Relaxed structures: Fm-3m TiN(100) on Pnma BaBr2(100)

10 cells of TiN(100) on 2 of BaBr2(100), with [021] along [010]; the film is strained by +4.9% and +4.4% in the plane and −1.7% along its normal. The learned potential PET-MAD placed the film on the substrate, for up to three pairs of terminations. DFT then relaxed up to 6 Å on each side of the interface, with the rest of the substrate held and the rest of the film rigid, and the same atoms of each slab alone.

The interface (20 Ba, 40 Br, 60 N and 60 Ti atoms), relaxed in r2SCAN+rVV10:
180
Lattice="9.8784 0 0 0 9.9239 0 0 0 46.08" pbc="T T F"
Br 1.23 3.157 6.691
Br 6.169 3.157 6.691
Br 1.233 9.135 6.949
Br 6.172 9.135 6.949
Ba 3.701 1.277 7.998
Ba 8.64 1.277 7.998
Ba 1.237 6.182 8.305
Ba 6.176 6.182 8.305
Br 3.708 4.383 9.123
Br 8.647 4.383 9.123
Br 3.709 8.252 9.89
Br 8.648 8.252 9.89
Br 1.233 1.643 10.469
Br 6.173 1.643 10.469
Br 1.234 5.674 11.492
Br 6.173 5.674 11.492
Ba 3.704 3.784 12.338
Ba 8.644 3.784 12.338
Ba 1.235 8.746 12.319
Ba 6.174 8.746 12.319
Br 3.704 0.692 13.204
Br 8.644 0.692 13.204
Br 3.704 6.655 14.158
Br 8.644 6.655 14.158
Br 1.235 3.269 14.62
Br 6.174 3.269 14.62
Br 1.235 9.232 15.575
Br 6.174 9.232 15.575
Ba 1.235 6.14 16.44
Ba 6.174 6.14 16.44
Ba 3.704 1.178 16.459
Ba 8.644 1.178 16.459
Br 3.704 4.269 17.324
Br 8.644 4.269 17.324
Br 3.704 8.231 18.278
Br 8.644 8.231 18.278
Br 1.235 1.693 18.741
Br 6.174 1.693 18.741
Br 1.235 5.654 19.695
Br 6.174 5.654 19.695
Ba 3.704 3.784 20.58
Ba 8.644 3.784 20.58
Ba 1.235 8.746 20.56
Ba 6.174 8.746 20.56
Br 3.703 0.708 21.437
Br 8.658 0.704 21.448
Br 3.703 6.629 22.43
Br 8.64 6.586 22.427
Br 1.228 3.272 22.945
Br 6.2 3.264 23.042
Br 1.241 9.303 23.846
Br 6.21 9.322 23.765
Ba 8.66 1.14 24.729
Ba 3.733 1.226 24.662
Ba 6.154 6.169 24.842
Ba 1.202 6.165 24.862
Br 3.617 4.261 25.831
Br 8.8 4.055 26.011
Br 8.56 7.815 26.147
Br 3.842 8.272 26.18
N 5.315 0.99 28.901
N 8.254 1.946 28.91
N 1.392 2.944 28.93
N 7.242 4.933 28.935
N 0.39 5.961 28.912
N 6.3 7.917 28.94
N 2.31 9.895 28.942
N 4.332 3.941 28.99
Ti 9.235 3.959 29.001
N 3.333 6.872 28.991
Ti 8.258 7.002 29.024
Ti 4.327 8.858 29.014
N 9.281 8.949 28.99
Ti 7.273 0.016 29.079
Ti 0.391 0.926 29.088
Ti 3.321 1.985 29.087
Ti 6.275 2.952 29.086
Ti 2.391 4.936 29.078
Ti 5.308 5.892 29.106
Ti 1.356 7.909 29.091
Ti 5.286 0.908 31.037
N 0.373 0.965 31.017
N 3.327 1.962 31.02
Ti 8.294 2.008 31.037
Ti 1.31 2.981 31.036
N 6.295 2.952 31.017
N 9.259 3.95 30.994
N 2.347 4.943 31.02
Ti 7.359 4.976 31.031
Ti 0.351 5.885 31.021
N 5.318 5.922 31.03
N 8.27 6.936 31.004
N 1.351 7.91 31.023
Ti 6.271 7.923 31.041
N 4.32 8.895 31.005
Ti 2.39 9.907 31.047
N 7.285 9.915 31.014
Ti 4.315 3.928 31.074
Ti 3.329 6.962 31.059
Ti 9.239 8.875 31.06
Ti 0.365 0.988 33.104
N 5.311 0.971 33.117
Ti 3.346 1.951 33.098
N 8.271 1.964 33.116
Ti 6.302 2.948 33.1
N 1.359 2.952 33.117
N 4.323 3.942 33.134
Ti 9.249 3.952 33.082
Ti 2.335 4.915 33.099
N 7.281 4.936 33.114
N 0.368 5.934 33.114
Ti 5.305 5.933 33.104
N 3.336 6.918 33.129
Ti 8.276 6.928 33.09
Ti 1.368 7.917 33.099
N 6.299 7.918 33.122
Ti 4.33 8.915 33.089
N 9.262 8.916 33.127
N 2.345 9.899 33.121
Ti 7.275 9.905 33.097
N 0.373 0.97 35.164
Ti 5.308 0.969 35.182
N 3.336 1.962 35.164
Ti 8.271 1.961 35.182
Ti 1.356 2.954 35.182
N 6.3 2.955 35.164
Ti 4.32 3.946 35.182
N 9.263 3.947 35.164
N 2.349 4.94 35.164
Ti 7.283 4.939 35.182
Ti 0.368 5.931 35.182
N 5.312 5.932 35.164
Ti 3.332 6.923 35.182
N 8.276 6.924 35.164
N 1.361 7.917 35.164
Ti 6.295 7.916 35.182
N 4.324 8.909 35.164
Ti 9.259 8.908 35.182
Ti 2.344 9.901 35.182
N 7.288 9.901 35.164
Ti 0.371 0.968 37.239
Ti 3.335 1.96 37.239
Ti 6.298 2.953 37.239
Ti 9.262 3.945 37.239
Ti 2.347 4.938 37.239
Ti 5.311 5.93 37.239
Ti 8.274 6.922 37.239
Ti 1.359 7.915 37.239
Ti 4.323 8.907 37.239
Ti 7.286 9.9 37.239
N 5.311 0.969 37.259
N 8.275 1.962 37.259
N 1.36 2.954 37.259
N 4.323 3.946 37.259
N 7.287 4.939 37.259
N 0.372 5.931 37.259
N 3.336 6.924 37.259
N 6.299 7.916 37.259
N 9.263 8.908 37.259
N 2.348 9.901 37.259
Ti 5.312 0.968 39.198
Ti 8.275 1.96 39.198
Ti 1.361 2.952 39.198
Ti 4.324 3.945 39.198
Ti 7.288 4.937 39.198
Ti 0.373 5.93 39.198
Ti 3.336 6.922 39.198
Ti 6.3 7.914 39.198
Ti 9.263 8.907 39.198
Ti 2.348 9.899 39.198
N 0.375 0.971 39.342
N 3.338 1.963 39.342
N 6.302 2.955 39.342
N 9.265 3.948 39.342
N 2.351 4.94 39.342
N 5.314 5.933 39.342
N 8.278 6.925 39.342
N 1.363 7.918 39.342
N 4.326 8.91 39.342
N 7.29 9.902 39.342

The strained slab of Fm-3m TiN(100) alone (60 N and 60 Ti atoms), relaxed in r2SCAN+rVV10:
120
Lattice="9.8784 0 0 0 9.9239 0 0 0 24" pbc="T T F"
N 5.316 0.971 6.796
N 8.28 1.964 6.796
N 1.365 2.956 6.796
N 4.329 3.949 6.796
N 7.292 4.941 6.796
N 0.377 5.933 6.796
N 3.341 6.926 6.796
N 6.304 7.918 6.796
N 9.268 8.911 6.796
N 2.353 9.903 6.796
Ti 0.377 0.97 6.939
Ti 3.34 1.963 6.939
Ti 6.304 2.955 6.939
Ti 9.267 3.948 6.939
Ti 2.353 4.94 6.939
Ti 5.316 5.932 6.939
Ti 8.28 6.925 6.939
Ti 1.365 7.917 6.939
Ti 4.328 8.91 6.939
Ti 7.292 9.902 6.939
N 0.377 0.971 8.879
Ti 5.316 0.971 8.91
N 3.341 1.964 8.879
Ti 8.28 1.964 8.91
Ti 1.365 2.956 8.91
N 6.304 2.956 8.879
Ti 4.328 3.948 8.91
N 9.268 3.948 8.879
N 2.353 4.941 8.879
Ti 7.292 4.941 8.91
Ti 0.377 5.933 8.91
N 5.316 5.933 8.879
Ti 3.34 6.926 8.91
N 8.28 6.926 8.879
N 1.365 7.918 8.879
Ti 6.304 7.918 8.91
N 4.328 8.91 8.879
Ti 9.267 8.91 8.91
Ti 2.352 9.903 8.91
N 7.292 9.903 8.879
Ti 0.377 0.971 10.956
N 5.316 0.971 10.988
Ti 3.34 1.964 10.956
N 8.28 1.964 10.988
N 1.365 2.956 10.988
Ti 6.304 2.956 10.956
N 4.328 3.949 10.988
Ti 9.267 3.949 10.956
Ti 2.353 4.941 10.956
N 7.292 4.941 10.988
N 0.377 5.933 10.988
Ti 5.316 5.933 10.956
N 3.341 6.926 10.988
Ti 8.28 6.926 10.956
Ti 1.365 7.918 10.956
N 6.304 7.918 10.988
Ti 4.328 8.91 10.956
N 9.268 8.91 10.988
N 2.353 9.903 10.988
Ti 7.292 9.903 10.956
N 0.379 0.972 13.027
Ti 5.314 0.971 13.046
N 3.343 1.965 13.027
Ti 8.278 1.964 13.046
Ti 1.363 2.956 13.046
N 6.306 2.957 13.027
Ti 4.326 3.949 13.046
N 9.27 3.949 13.027
N 2.355 4.942 13.027
Ti 7.29 4.941 13.046
Ti 0.375 5.933 13.046
N 5.319 5.934 13.027
Ti 3.338 6.926 13.046
N 8.282 6.926 13.027
N 1.367 7.919 13.027
Ti 6.302 7.918 13.046
N 4.331 8.911 13.027
Ti 9.265 8.91 13.046
Ti 2.351 9.903 13.046
N 7.294 9.904 13.027
Ti 0.378 0.97 15.103
N 5.318 0.971 15.122
Ti 3.341 1.963 15.103
N 8.281 1.964 15.122
N 1.366 2.956 15.122
Ti 6.305 2.955 15.103
N 4.33 3.949 15.122
Ti 9.268 3.947 15.103
Ti 2.353 4.94 15.103
N 7.293 4.941 15.122
N 0.378 5.933 15.122
Ti 5.317 5.932 15.103
N 3.342 6.926 15.122
Ti 8.28 6.925 15.103
Ti 1.366 7.917 15.103
N 6.306 7.918 15.122
Ti 4.329 8.909 15.103
N 9.269 8.911 15.122
N 2.354 9.903 15.122
Ti 7.293 9.902 15.103
Ti 5.318 0.97 17.061
Ti 8.282 1.962 17.061
Ti 1.367 2.955 17.061
Ti 4.331 3.947 17.061
Ti 7.294 4.939 17.061
Ti 0.379 5.932 17.061
Ti 3.343 6.924 17.061
Ti 6.306 7.917 17.061
Ti 9.27 8.909 17.061
Ti 2.355 9.901 17.061
N 0.382 0.973 17.205
N 3.345 1.965 17.205
N 6.308 2.958 17.205
N 9.272 3.95 17.205
N 2.357 4.942 17.205
N 5.321 5.935 17.205
N 8.284 6.927 17.205
N 1.369 7.92 17.205
N 4.333 8.912 17.205
N 7.296 9.904 17.205

The interface (20 Ba, 40 Br, 60 N and 60 Ti atoms), relaxed in r2SCAN+rVV10:
180
Lattice="9.8784 0 0 0 9.9239 0 0 0 48" pbc="T T F"
Br 3.713 6.532 7.234
Br 8.652 6.532 7.234
Br 1.242 9.693 8.102
Br 6.181 9.693 8.102
Ba 1.242 6.434 9.157
Ba 6.181 6.434 9.157
Ba 3.71 1.099 9.543
Ba 8.649 1.099 9.543
Br 3.703 4.207 10.113
Br 8.642 4.207 10.113
Br 3.707 8.261 11.171
Br 8.646 8.261 11.171
Br 1.238 1.682 11.725
Br 6.177 1.682 11.725
Br 1.235 5.663 12.515
Br 6.174 5.663 12.515
Ba 3.704 3.784 13.481
Ba 8.644 3.784 13.481
Ba 1.235 8.746 13.462
Ba 6.174 8.746 13.462
Br 3.704 0.692 14.347
Br 8.644 0.692 14.347
Br 3.704 6.655 15.301
Br 8.644 6.655 15.301
Br 1.235 3.269 15.763
Br 6.174 3.269 15.763
Br 1.235 9.232 16.718
Br 6.174 9.232 16.718
Ba 3.704 1.178 17.602
Ba 8.644 1.178 17.602
Ba 1.235 6.14 17.583
Ba 6.174 6.14 17.583
Br 3.704 4.269 18.467
Br 8.644 4.269 18.467
Br 3.704 8.231 19.421
Br 8.644 8.231 19.421
Br 1.235 1.693 19.884
Br 6.174 1.693 19.884
Br 1.235 5.654 20.838
Br 6.174 5.654 20.838
Ba 3.704 3.784 21.723
Ba 8.644 3.784 21.723
Ba 1.235 8.746 21.703
Ba 6.174 8.746 21.703
Br 3.639 0.686 22.659
Br 8.708 0.686 22.678
Br 8.794 6.622 23.545
Br 3.549 6.63 23.553
Br 1.225 3.333 23.984
Br 6.182 3.264 23.982
Br 6.17 9.24 24.89
Ba 6.179 6.178 25.498
Br 1.194 9.112 25.621
Ba 3.637 1.503 25.881
Ba 8.628 1.509 25.922
Ba 1.25 5.792 26.225
Br 4.094 4.624 27.146
Br 8.268 4.704 27.208
Br 1.235 2.647 27.583
Br 6.084 1.253 27.725
N 3.648 2.047 30.337
N 2.665 5.049 30.337
N 5.623 6.031 30.33
N 8.607 7.012 30.336
N 1.686 8.006 30.318
N 4.635 8.979 30.339
N 7.645 0.053 30.369
N 0.679 1.025 30.374
Ti 5.63 1.08 30.437
Ti 1.666 3.018 30.443
N 6.648 3.064 30.384
N 9.576 4.026 30.376
Ti 2.655 0.038 30.489
Ti 8.605 2.035 30.507
Ti 4.62 4.083 30.451
Ti 7.641 4.978 30.462
Ti 0.7 6.042 30.495
Ti 3.66 7.028 30.486
Ti 6.628 7.983 30.481
Ti 9.583 9.012 30.494
N 2.678 0.061 32.423
N 5.634 1.067 32.422
N 8.596 2.047 32.435
Ti 3.685 2.051 32.433
N 1.684 3.035 32.419
Ti 6.584 3.04 32.449
N 4.64 4.041 32.411
Ti 2.658 4.97 32.444
N 7.608 5.015 32.418
N 0.698 6.02 32.424
Ti 5.644 6.008 32.445
N 3.662 7.012 32.419
N 6.62 7.998 32.42
Ti 4.678 9.036 32.446
N 9.584 8.999 32.425
Ti 7.581 0.067 32.457
Ti 0.725 1.088 32.463
Ti 9.581 4.045 32.459
Ti 8.576 7.001 32.454
Ti 1.685 7.991 32.461
Ti 2.651 0.059 34.499
N 7.611 0.058 34.531
N 0.692 1.049 34.533
Ti 5.622 1.05 34.496
Ti 8.605 2.035 34.507
N 3.653 2.05 34.525
Ti 1.684 3.042 34.497
N 6.624 3.043 34.531
N 9.59 4.034 34.534
Ti 4.643 4.052 34.495
N 2.67 5.033 34.525
Ti 7.622 5.031 34.501
Ti 0.705 6.027 34.503
N 5.635 6.023 34.526
Ti 3.653 7.025 34.503
N 8.603 7.009 34.528
N 1.682 8.003 34.531
Ti 6.626 7.995 34.498
N 4.642 8.993 34.525
Ti 9.591 8.977 34.51
N 2.673 0.064 36.571
Ti 7.608 0.063 36.589
Ti 0.693 1.056 36.589
N 5.636 1.057 36.571
Ti 3.656 2.048 36.589
N 8.6 2.049 36.571
N 1.685 3.041 36.571
Ti 6.62 3.041 36.589
N 4.649 4.034 36.571
Ti 9.583 4.033 36.589
Ti 2.669 5.025 36.589
N 7.612 5.026 36.571
N 0.697 6.019 36.571
Ti 5.632 6.018 36.589
N 3.661 7.011 36.571
Ti 8.596 7.01 36.589
Ti 1.681 8.002 36.589
N 6.624 8.003 36.571
Ti 4.644 8.995 36.589
N 9.588 8.996 36.571
Ti 2.671 0.062 38.646
Ti 5.635 1.055 38.646
Ti 8.598 2.047 38.646
Ti 1.683 3.039 38.646
Ti 4.647 4.032 38.646
Ti 7.611 5.024 38.646
Ti 0.696 6.017 38.646
Ti 3.659 7.009 38.646
Ti 6.623 8.001 38.646
Ti 9.586 8.994 38.646
N 7.611 0.064 38.665
N 0.697 1.056 38.665
N 3.66 2.048 38.665
N 6.623 3.041 38.665
N 9.587 4.033 38.665
N 2.672 5.025 38.665
N 5.636 6.018 38.665
N 8.599 7.01 38.665
N 1.684 8.003 38.665
N 4.648 8.995 38.665
Ti 7.612 0.062 40.604
Ti 0.697 1.054 40.604
Ti 3.661 2.047 40.604
Ti 6.624 3.039 40.604
Ti 9.588 4.031 40.604
Ti 2.673 5.024 40.604
Ti 5.636 6.016 40.604
Ti 8.6 7.009 40.604
Ti 1.685 8.001 40.604
Ti 4.649 8.993 40.604
N 2.675 0.065 40.748
N 5.639 1.057 40.748
N 8.602 2.05 40.748
N 1.687 3.042 40.748
N 4.651 4.035 40.748
N 7.614 5.027 40.748
N 0.699 6.019 40.748
N 3.663 7.012 40.748
N 6.626 8.004 40.748
N 9.59 8.996 40.748
